Relaxed crystal structures

Ca2Co3O8 (P-1), relaxed in r2SCAN+U:
{"group": "P-1", "cell": {"a": 4.899, "b": 5.729, "c": 6.114, "alpha": 63.1, "beta": 72.66, "gamma": 90.06}, "sites": [["Ca", "2i", 0.1725, 0.7216, 0.5495], ["Co", "1a", 0, 0, 0], ["Co", "2i", 0.4951, 0.2559, 0.9994], ["O", "2i", 0.1059, 0.6824, 0.1907], ["O", "2i", 0.1153, 0.1237, 0.1979], ["O", "2i", 0.4036, 0.0887, 0.8076], ["O", "2i", 0.4644, 0.5894, 0.7949]]}
